Relaxed structures from a DFT study of the gas-phase reaction Hf(CH3O)(MeCp)2(CH3) + cyclo[OSiH2OSiH2] → Hf(OSiH2OSiH2OCH3)(MeCp)2(CH3); second reactant: a molecular model of a siloxane ring of two Si, surface modeled: silica

They can include metastable forms and fragments. Learned potentials proposed many of the starting structures.

A free molecule (14 C, 24 H, 1 Hf, 3 O and 2 Si atoms, singlet), relaxed in ωB97X-D3(BJ):
44
pbc="F F F"
Hf -0.156 -0.088 -0.789
C 0.762 0.073 -2.847
H 1.347 1.002 -2.954
H 1.466 -0.767 -2.985
H 0.047 0.033 -3.687
C 1.297 -3.275 -0.464
H 1.759 -2.986 0.49
H 1.987 -2.99 -1.272
H 1.189 -4.372 -0.477
C -0.038 -2.607 -0.632
C -0.893 -2.154 0.41
H -0.68 -2.207 1.478
C -2.061 -1.603 -0.174
H -2.906 -1.18 0.369
C -1.925 -1.684 -1.58
H -2.645 -1.334 -2.321
C -0.681 -2.31 -1.859
H -0.282 -2.519 -2.85
C -1.32 2.517 -3.015
H -0.36 2.559 -3.547
H -1.794 3.51 -3.09
H -1.968 1.795 -3.535
C -1.132 2.144 -1.573
C -2.087 1.514 -0.74
H -3.067 1.161 -1.061
C -1.557 1.432 0.58
H -2.046 0.995 1.449
C -0.276 2.032 0.563
H 0.401 2.111 1.412
C -0.002 2.446 -0.76
H 0.921 2.911 -1.106
C -0.405 1.109 4.092
H 0.221 1.968 3.796
H -0.29 0.952 5.179
H -1.456 1.356 3.883
O -0.061 -0.063 3.367
Si 1.465 -0.675 3.432
H 1.37 -2.039 2.869
H 1.918 -0.687 4.845
O 2.531 0.236 2.599
Si 2.804 0.392 0.977
H 2.935 1.85 0.71
H 4.08 -0.295 0.66
O 1.588 -0.263 0.157

An intermediate (14 C, 24 H, 1 Hf, 3 O and 2 Si atoms, singlet), relaxed in ωB97X-D3(BJ):
44
pbc="F F F"
Hf 0.366 0.252 0.478
C 0.65 -1.683 1.697
H 1.231 -1.545 2.626
H 1.163 -2.468 1.117
H -0.326 -2.103 2
C 2.309 -1.979 -1.527
H 1.535 -2.02 -2.308
H 2.1 -2.773 -0.797
H 3.277 -2.208 -2.002
C 2.347 -0.627 -0.873
C 1.967 0.595 -1.468
H 1.55 0.696 -2.469
C 2.16 1.643 -0.533
H 1.969 2.701 -0.705
C 2.716 1.067 0.644
H 3.007 1.603 1.546
C 2.823 -0.324 0.437
H 3.204 -1.049 1.153
C -3.072 0.447 1.196
H -3.243 0.617 0.123
H -3.903 0.915 1.747
H -3.114 -0.637 1.38
C -1.75 1.017 1.629
C -0.902 0.513 2.642
H -1.091 -0.375 3.241
C 0.25 1.338 2.725
H 1.09 1.191 3.402
C 0.093 2.392 1.79
H 0.796 3.205 1.613
C -1.127 2.19 1.113
H -1.533 2.82 0.323
C -0.899 1.979 -2.16
H -1.943 2.313 -2.29
H -0.472 1.787 -3.162
H -0.325 2.791 -1.69
O -0.846 0.822 -1.364
O -2.083 -2.397 -2.118
Si -1.528 -0.718 -2.043
H -2.859 -0.091 -2.267
H -0.622 -0.716 -3.224
O -0.841 -1.281 -0.507
Si -1.421 -2.845 -0.705
H -2.372 -3.207 0.373
H -0.336 -3.847 -0.781

The reactants' complex (14 C, 24 H, 1 Hf, 3 O and 2 Si atoms, singlet), relaxed in ωB97X-D3(BJ):
44
pbc="F F F"
Hf 0.267 0.532 0.57
C 0.824 -0.722 2.401
H 1.526 -0.196 3.072
H 1.292 -1.682 2.136
H -0.069 -0.965 3.002
C 2.646 -2.104 -0.09
H 1.721 -2.694 0.003
H 3.231 -2.252 0.828
H 3.223 -2.514 -0.933
C 2.368 -0.642 -0.313
C 1.701 -0.076 -1.423
H 1.245 -0.645 -2.234
C 1.688 1.337 -1.28
H 1.263 2.053 -1.983
C 2.387 1.651 -0.083
H 2.603 2.649 0.29
C 2.787 0.435 0.518
H 3.335 0.33 1.453
C -3.229 1.558 0.233
H -3.238 1.962 -0.788
H -4.056 2.033 0.785
H -3.432 0.479 0.178
C -1.931 1.845 0.931
C -1.534 1.302 2.174
H -2.087 0.556 2.745
C -0.318 1.924 2.573
H 0.221 1.734 3.499
C 0.066 2.815 1.554
H 0.936 3.468 1.569
C -0.912 2.741 0.516
H -0.921 3.336 -0.398
C -1.388 0.583 -2.293
H -0.641 0.292 -3.045
H -1.377 1.675 -2.165
H -2.381 0.268 -2.651
O -1.112 -0.031 -1.049
O -0.811 -2.152 -2.367
Si -0.422 -3.72 -1.981
H 0.989 -4.064 -2.297
H -1.318 -4.72 -2.613
O -0.719 -3.42 -0.395
Si -1.233 -1.781 -0.743
H -0.502 -1.359 0.561
H -2.688 -1.818 -0.471
